Relaxed surfaces of HfLi2O3 (C2/c)

Miller indices refer to the conventional cell with roughly a = 5.4 Å, b = 9.0 Å, c = 5.4 Å, beta = 112.8°. A slab's termination, or an adsorbate's site, needn't be the most stable one. Unless it was free, the lattice is the bulk crystal's, which may come from another functional.

A (10-1) slab (10 Hf, 20 Li and 30 O atoms), relaxed in r2SCAN:
60
Lattice="5.9723 0 0 0 8.9666 0 0 0 24.2081" pbc="T T F"
O 0.721 6.694 7.502
O 3.707 6.756 7.502
O 0.672 0.638 7.552
Li 2.086 2.119 7.57
Li 5.072 2.364 7.57
O 3.658 3.845 7.552
Li 5.198 5.137 7.614
Li 2.212 8.313 7.614
Hf 2.306 5.271 7.703
Hf 5.292 8.179 7.703
O 3.748 0.659 7.779
O 0.762 3.825 7.779
Li 0.747 0.681 9.663
Li 3.733 3.803 9.663
O 2.213 5.21 9.675
O 5.199 8.24 9.675
Hf 3.679 0.837 9.829
Hf 0.693 3.646 9.829
O 2.212 2.244 9.856
O 5.198 2.239 9.856
Li 3.754 6.662 9.903
Li 0.768 6.787 9.903
O 5.232 5.168 10.02
O 2.246 8.282 10.02
O 3.729 0.666 11.901
O 0.743 3.817 11.901
Li 5.23 2.103 12.104
Li 2.244 2.38 12.104
Li 2.244 5.15 12.104
Hf 5.23 5.278 12.104
O 0.751 6.725 12.104
O 3.737 6.725 12.104
Hf 2.244 8.172 12.104
Li 5.23 8.299 12.104
O 0.759 0.666 12.307
O 3.745 3.817 12.307
O 5.228 5.168 14.188
O 2.242 8.282 14.188
Li 0.734 6.662 14.305
Li 3.72 6.787 14.305
Hf 0.809 0.837 14.379
O 2.276 2.244 14.352
O 5.262 2.239 14.352
Hf 3.795 3.646 14.379
Li 3.741 0.681 14.545
Li 0.755 3.803 14.545
O 2.275 5.21 14.533
O 5.261 8.24 14.533
O 0.74 0.659 16.429
O 3.726 3.825 16.429
Hf 2.183 5.271 16.505
Hf 5.169 8.179 16.505
Li 2.402 2.119 16.638
Li 5.388 2.364 16.638
Li 5.262 5.137 16.594
Li 2.276 8.313 16.594
O 3.816 0.638 16.656
O 0.83 3.845 16.656
O 3.767 6.694 16.706
O 0.781 6.756 16.706

A (131) slab (10 Hf, 20 Li and 30 O atoms), relaxed in r2SCAN:
60
Lattice="6.7161 0 0 2.9481 8.4044 0 0 0 23.5749" pbc="T T F"
O 3.84 4.235 7.233
O 7.735 3.052 7.425
Li 2.243 5.454 7.407
Li 4.754 7.091 7.396
O 2.489 0.493 7.515
Li 0.364 0.96 7.616
O 5.023 1.868 7.62
Hf 5.828 3.806 7.622
O 6.38 5.776 7.633
O 2.713 7.389 7.59
Li 7.4 8.284 7.575
Hf 2.962 2.392 7.693
Hf 2.671 7.323 9.547
Li 2.422 0.307 9.646
Li 5.117 1.619 9.623
O 5.88 3.959 9.588
O 7.334 7.908 9.643
O 7.013 0.929 9.748
O 3.041 2.509 9.663
O 8.564 5.41 9.674
Hf 6.542 6.02 9.687
Li 7.765 3.196 9.788
O 4.6 6.657 9.757
Li 3.757 4.598 9.866
O 2.654 7.482 11.746
O 2.364 0.522 11.809
Hf 7.038 1.04 11.802
O 5.09 1.751 11.787
Hf 3.143 2.462 11.773
O 1.101 2.979 11.766
Li 5.865 3.847 11.768
O 3.759 4.423 11.829
Li 1.894 5.32 11.757
O 6.565 5.953 11.787
Li 4.519 6.586 11.818
Li 7.264 8.059 11.807
Li 2.656 7.308 13.709
Li 2.416 0.305 13.787
O 3.168 2.572 13.827
O 8.529 5.249 13.818
O 0.424 0.993 13.912
Li 7.758 3.194 13.929
O 5.795 3.998 13.932
Hf 6.587 5.886 13.888
O 4.565 6.496 13.901
Li 5.064 1.882 13.952
Hf 3.742 4.582 14.028
O 7.249 7.947 13.987
Hf 0.503 1.109 15.882
O 6.749 6.13 15.942
O 5.158 1.633 15.955
Li 3.101 2.542 15.959
Li 5.729 3.622 16
O 3.7 4.517 15.985
Hf 7.301 8.099 15.953
O 7.692 3.008 16.059
O 2.446 0.449 16.15
Li 8.376 4.815 16.179
Li 4.17 6.452 16.168
O 9.29 7.671 16.342

A (110) slab (6 Hf, 12 Li and 18 O atoms), relaxed in r2SCAN with the first 12 atoms held:
36
Lattice="5.2242 0 0 -1.0446 5.257 0 0 0 27.5067" pbc="T T F"
O -0.036 0.395 11.842
Li 1.735 1.711 12.042
O 3.501 2.792 12.498
Hf -0.082 4.082 12.772
O 2.612 0 13.168
Hf 4.261 1.175 13.564
O 0.678 2.465 13.837
Li 2.445 3.546 14.294
O 4.216 4.862 14.494
Li 1.694 0.665 15.012
O 3.467 1.864 15.339
Li 0.015 3.063 15.665
O 2.57 2.049 7.607
Li 4.131 3.175 8.018
O 0.661 4.386 8.242
Hf 3.263 0.464 8.573
O -0.224 1.572 8.928
Hf 1.426 2.771 9.139
O 3.118 4.061 9.454
Li -0.418 5.141 9.911
O 2.45 1.157 10.191
Li 4.25 2.093 10.751
O 0.753 3.367 11.034
Li 2.521 4.424 11.384
O 1.683 4.154 16.189
Li 4.478 0.13 16.277
O 1.012 1.279 16.806
Hf 2.629 2.587 17.087
O 4.32 3.7 17.495
Hf 0.67 4.924 18.015
O 3.329 1.013 18.318
Li -0.091 1.876 18.413
O 1.789 3.402 18.86
Li 3.311 4.796 19.15
O 0.746 0.481 19.516
Li 2.046 1.782 19.803

A (11-1) slab (6 Hf, 12 Li and 18 O atoms), relaxed in r2SCAN:
36
Lattice="5.2242 0 0 1.7089 5.7226 0 0 0 26.8903" pbc="T T F"
Li 1.893 3.253 7.681
O 5.722 2.208 8.138
O 6.711 4.985 8.316
Hf 4.311 1.096 8.861
Li 5.191 3.899 8.95
O 3.237 2.887 9.187
O 2.57 0.014 9.507
Li 1.598 1.867 9.91
Hf 2.651 4.662 10.007
O 5.192 0.793 10.595
O 6.2 3.622 10.883
Li 5.121 5.486 11.46
Li 4.496 2.562 11.561
O 3.403 4.403 11.938
O 2.727 1.546 12.304
Li 1.037 0.481 12.683
Hf 1.793 3.371 12.771
O 5.366 2.298 13.445
O 6.22 5.159 13.445
Hf 3.713 1.224 14.12
Li 4.47 4.115 14.207
O 2.78 3.05 14.586
O 2.104 0.193 14.952
Li 1.011 2.034 15.329
Li 2.095 4.832 15.431
O 4.532 0.974 16.007
O 5.539 3.803 16.296
Hf 4.564 5.657 16.883
Li 3.909 2.728 16.981
O 2.937 4.581 17.383
O 2.27 1.709 17.703
Li 0.316 0.697 17.94
Hf 1.196 3.5 18.029
O 5.729 5.333 18.574
O 5.01 2.388 18.753
Li 3.614 1.343 19.209
